Relaxed structures: I4/mmm In(001) on P-3m1 La2O2S(01-11)

12 cells of In(001) on 4 of La2O2S(01-11), with [100] along [10-1-1]; the film is strained by −0.6% and −3.7% in the plane and +4.9% along its normal. The learned potential PET-MAD placed the film on the substrate, for up to three pairs of terminations. DFT then relaxed up to 6 Å on each side of the interface, with the rest of the substrate held and the rest of the film rigid, and the same atoms of each slab alone.

The interface (In60La48O48S24), relaxed in r2SCAN+rVV10:
180
Lattice="6.0636 7.7653 0 -10.106 7.7653 0 0 0 43.2" pbc="T T F"
O -4.046 3.503 6.971
O -0.003 3.503 6.971
O -6.067 11.268 6.971
O -2.024 11.268 6.971
La -2.027 2.421 7.504
La -8.09 10.186 7.504
La -4.048 10.186 7.504
La -0.005 10.186 7.504
S -0.003 0.064 7.554
S -6.066 7.829 7.554
S -2.024 7.83 7.554
S 2.019 7.83 7.554
La -4.045 5.593 7.92
La -0.002 5.593 7.92
La 4.04 5.593 7.92
La -2.024 13.358 7.92
O -2.022 4.558 8.671
O 2.02 4.558 8.671
O -4.043 12.323 8.671
O -0.001 12.323 8.671
O -2.023 1.907 9.843
O -8.086 9.672 9.843
O -4.044 9.672 9.843
O -0.002 9.672 9.843
La -0.003 0.809 10.573
La -6.067 8.575 10.573
La -2.024 8.575 10.573
La 2.018 8.575 10.573
S -8.087 6.313 10.782
S -4.045 6.313 10.782
S -0.003 6.313 10.782
S 4.04 6.313 10.782
La -2.022 4.046 10.97
La 2.02 4.046 10.97
La -4.043 11.811 10.97
La -0.001 11.811 10.97
O 0 2.962 11.681
O -6.064 10.727 11.681
O -2.021 10.727 11.681
O 2.021 10.727 11.681
O 0 0.321 12.962
O -6.064 8.086 12.962
O -2.021 8.086 12.962
O 2.021 8.086 12.962
La -8.085 6.994 13.717
La -4.042 6.994 13.717
La 0 6.994 13.717
La 4.042 6.994 13.717
S -6.064 4.735 13.884
S -2.021 4.735 13.884
S 2.021 4.735 13.884
S -4.042 12.5 13.884
La 0 2.476 14.05
La -6.064 10.241 14.05
La -2.021 10.241 14.05
La 2.021 10.241 14.05
O -8.085 9.149 14.806
O -4.042 9.149 14.806
O 0 9.149 14.806
O 4.042 9.149 14.806
O -8.085 6.508 16.087
O -4.042 6.508 16.087
O 0 6.508 16.087
O 4.042 6.508 16.087
La -6.064 5.415 16.842
La -2.021 5.416 16.842
La 2.021 5.416 16.842
La -4.042 13.181 16.842
S -4.042 3.157 17.009
S 0 3.157 17.009
S -6.064 10.922 17.009
S -2.021 10.922 17.009
La -8.085 8.663 17.175
La -4.042 8.663 17.175
La 0 8.663 17.175
La 4.042 8.663 17.175
O -6.064 7.571 17.931
O -2.021 7.571 17.931
O 2.021 7.571 17.931
O -4.042 15.336 17.931
O -6.077 4.931 19.208
O -2.018 4.927 19.204
O 2.037 4.937 19.208
O -4.047 12.705 19.214
La -4.051 3.834 19.949
La 0.007 3.835 19.946
La -6.058 11.603 19.965
La -2.024 11.602 19.963
S -2.022 1.581 20.144
S -8.078 9.343 20.142
S -0.004 9.345 20.15
S -4.041 9.353 20.159
La -6.064 7.085 20.315
La -2.018 7.082 20.312
La 2.022 7.083 20.312
La -4.046 14.848 20.318
O -4.045 5.985 21.036
O 0.015 5.987 21.04
O 4.041 5.986 21.086
O -2.032 13.752 21.071
O -4.093 3.309 22.278
O 0.051 3.299 22.268
O -6.046 11.088 22.313
O -2.024 11.102 22.316
La -2.024 2.305 23.033
La -8.067 10.008 23.042
La -4.033 10.005 23.081
La -0.015 10.044 23.075
S -2.014 7.8 23.244
S -0.009 0.024 23.297
S -6.061 7.786 23.252
S 2.02 7.794 23.315
La -4.008 5.508 23.377
La -0.02 5.483 23.381
La 4.037 5.479 23.431
La -2.005 13.273 23.414
O -2.015 4.451 23.792
O 2.021 4.398 24.033
O 0.008 12.207 24.049
O -4.037 12.181 24.055
In -0.223 1.028 26.11
In 1.336 8.158 26.134
In 1.727 3.924 26.281
In -5.772 4.64 26.347
In -3.979 12.014 26.348
In -6.07 9.495 26.515
In -2.898 3.07 26.621
In -3.678 7.351 26.609
In -1.597 9.802 26.577
In -0.867 5.729 26.868
In 3.814 6.372 26.948
In -8.012 6.838 26.851
In -0.699 3.352 29.129
In 3.277 8.627 29.126
In -8.323 9.255 29.083
In -3.771 9.857 29.124
In 0.762 10.511 29.076
In -3.296 5.327 29.199
In 1.321 5.982 29.213
In -5.788 7.289 29.162
In -1.235 7.936 29.167
In -6.273 11.765 29.182
In -1.737 12.423 29.208
In -4.238 14.431 29.255
In -0.443 1.105 31.612
In -2.97 3.047 31.612
In 1.578 3.694 31.612
In -5.496 4.988 31.612
In -0.949 5.635 31.612
In 3.599 6.282 31.612
In -8.023 6.929 31.612
In -3.475 7.576 31.612
In 1.073 8.223 31.612
In -6.002 9.518 31.612
In -1.454 10.165 31.612
In -3.98 12.106 31.612
In -0.698 3.365 34.041
In -3.224 5.306 34.041
In 1.324 5.953 34.041
In -5.751 7.247 34.041
In -1.203 7.894 34.041
In 3.345 8.541 34.041
In -8.277 9.188 34.041
In -3.73 9.836 34.041
In 0.818 10.483 34.041
In -6.256 11.777 34.041
In -1.708 12.424 34.041
In -4.235 14.365 34.041
In -0.445 1.103 36.476
In -2.972 3.044 36.476
In 1.576 3.691 36.476
In -5.498 4.985 36.476
In -0.951 5.633 36.476
In 3.597 6.28 36.476
In -8.025 6.927 36.476
In -3.477 7.574 36.476
In 1.071 8.221 36.476
In -6.003 9.515 36.476
In -1.456 10.162 36.476
In -3.982 12.104 36.476

The strained slab of I4/mmm In(001) alone (In60), relaxed in r2SCAN+rVV10:
60
Lattice="6.0636 7.7653 0 -10.106 7.7653 0 0 0 23.04" pbc="T T F"
In -0.434 1.178 6.54
In -2.962 3.117 6.536
In 1.587 3.768 6.538
In -5.494 5.052 6.54
In -0.943 5.706 6.54
In 3.612 6.353 6.542
In -8.015 6.999 6.541
In -3.474 7.641 6.541
In 1.082 8.29 6.539
In -5.996 9.588 6.537
In -1.449 10.226 6.537
In -3.969 12.175 6.539
In -0.682 3.443 9.077
In -3.211 5.38 9.078
In 1.342 6.029 9.079
In -5.737 7.323 9.079
In -1.188 7.968 9.079
In 3.36 8.62 9.078
In -8.261 9.268 9.078
In -3.714 9.91 9.077
In 0.832 10.557 9.076
In -6.237 11.854 9.077
In -1.693 12.498 9.078
In -4.218 14.444 9.08
In -0.389 1.166 11.521
In -2.915 3.108 11.521
In 1.632 3.755 11.521
In -5.442 5.049 11.521
In -0.894 5.696 11.521
In 3.654 6.343 11.521
In -7.968 6.99 11.521
In -3.421 7.638 11.521
In 1.127 8.285 11.521
In -5.947 9.579 11.521
In -1.399 10.226 11.521
In -3.926 12.167 11.521
In -0.643 3.426 13.949
In -3.17 5.367 13.949
In 1.378 6.014 13.949
In -5.696 7.308 13.949
In -1.149 7.955 13.949
In 3.399 8.603 13.949
In -8.223 9.25 13.949
In -3.675 9.897 13.949
In 0.873 10.544 13.949
In -6.202 11.838 13.949
In -1.654 12.485 13.949
In -4.18 14.427 13.949
In -0.391 1.164 16.385
In -2.917 3.105 16.385
In 1.631 3.752 16.385
In -5.444 5.047 16.385
In -0.896 5.694 16.385
In 3.652 6.341 16.385
In -7.97 6.988 16.385
In -3.423 7.635 16.385
In 1.125 8.282 16.385
In -5.949 9.576 16.385
In -1.401 10.223 16.385
In -3.928 12.165 16.385
